Relaxed structures from a DFT study of a free-standing 0.95 nm diameter [10-10] nanowire of Os (P63/mmc); 24 atoms per repeat

They can include metastable forms, forms that only their symmetry keeps from distorting, and reference structures, such as a clean host or a free molecule. Many lattices were held, and may come from another functional.

A wire (24 Os atoms), relaxed in PBEsol:
24
Lattice="4.7467 0 0 0 19.5 0 0 -9.75 16.8875" pbc="T F F"
Os 1.654 2.363 5.282
Os 3.953 3.52 5.311
Os 1.588 4.875 5.316
Os 3.953 6.23 5.311
Os 1.654 7.387 5.282
Os 3.145 2.139 7.347
Os 3.145 7.611 7.347
Os 0.786 3.498 7.375
Os 3.187 4.875 7.384
Os 0.786 6.252 7.375
Os 0.839 0.952 7.503
Os 0.839 8.798 7.503
Os 3.908 0.952 9.384
Os 3.908 8.798 9.384
Os 1.601 2.139 9.541
Os 3.96 3.498 9.512
Os 1.56 4.875 9.503
Os 3.96 6.252 9.512
Os 1.601 7.611 9.541
Os 3.093 2.363 11.606
Os 0.794 3.52 11.577
Os 3.159 4.875 11.572
Os 0.794 6.23 11.577
Os 3.093 7.387 11.606

A wire (24 Os atoms), relaxed in r2SCAN:
24
Lattice="4.7467 0 0 0 19.5 0 0 -9.75 16.8875" pbc="T F F"
Os 1.657 2.358 5.264
Os 3.951 3.507 5.304
Os 1.591 4.875 5.307
Os 3.951 6.243 5.304
Os 1.657 7.392 5.264
Os 3.145 2.122 7.339
Os 3.145 7.628 7.339
Os 0.788 3.487 7.372
Os 3.185 4.875 7.383
Os 0.788 6.263 7.372
Os 0.84 0.933 7.509
Os 0.84 8.818 7.509
Os 3.907 0.932 9.378
Os 3.907 8.818 9.378
Os 1.602 2.122 9.548
Os 3.959 3.487 9.515
Os 1.561 4.875 9.504
Os 3.959 6.263 9.515
Os 1.602 7.628 9.548
Os 3.09 2.358 11.624
Os 0.796 3.507 11.583
Os 3.156 4.875 11.58
Os 0.796 6.243 11.583
Os 3.09 7.392 11.624

A wire (24 Os atoms, net moment 2.8 μB), relaxed in r2SCAN:
24
Lattice="4.7467 0 0 0 19.5 0 0 -9.75 16.8875" pbc="T F F"
Os 1.674 2.367 5.255
Os 3.961 3.509 5.306
Os 1.578 4.875 5.312
Os 3.961 6.241 5.306
Os 1.674 7.383 5.255
Os 3.153 2.118 7.348
Os 3.153 7.632 7.348
Os 0.795 3.485 7.373
Os 3.187 4.875 7.383
Os 0.795 6.265 7.373
Os 0.829 0.932 7.494
Os 0.829 8.818 7.494
Os 3.918 0.932 9.393
Os 3.918 8.818 9.393
Os 1.594 2.118 9.54
Os 3.952 3.485 9.515
Os 1.56 4.875 9.504
Os 3.952 6.265 9.515
Os 1.594 7.632 9.54
Os 3.073 2.367 11.633
Os 0.786 3.509 11.581
Os 3.169 4.875 11.575
Os 0.786 6.241 11.581
Os 3.073 7.383 11.633
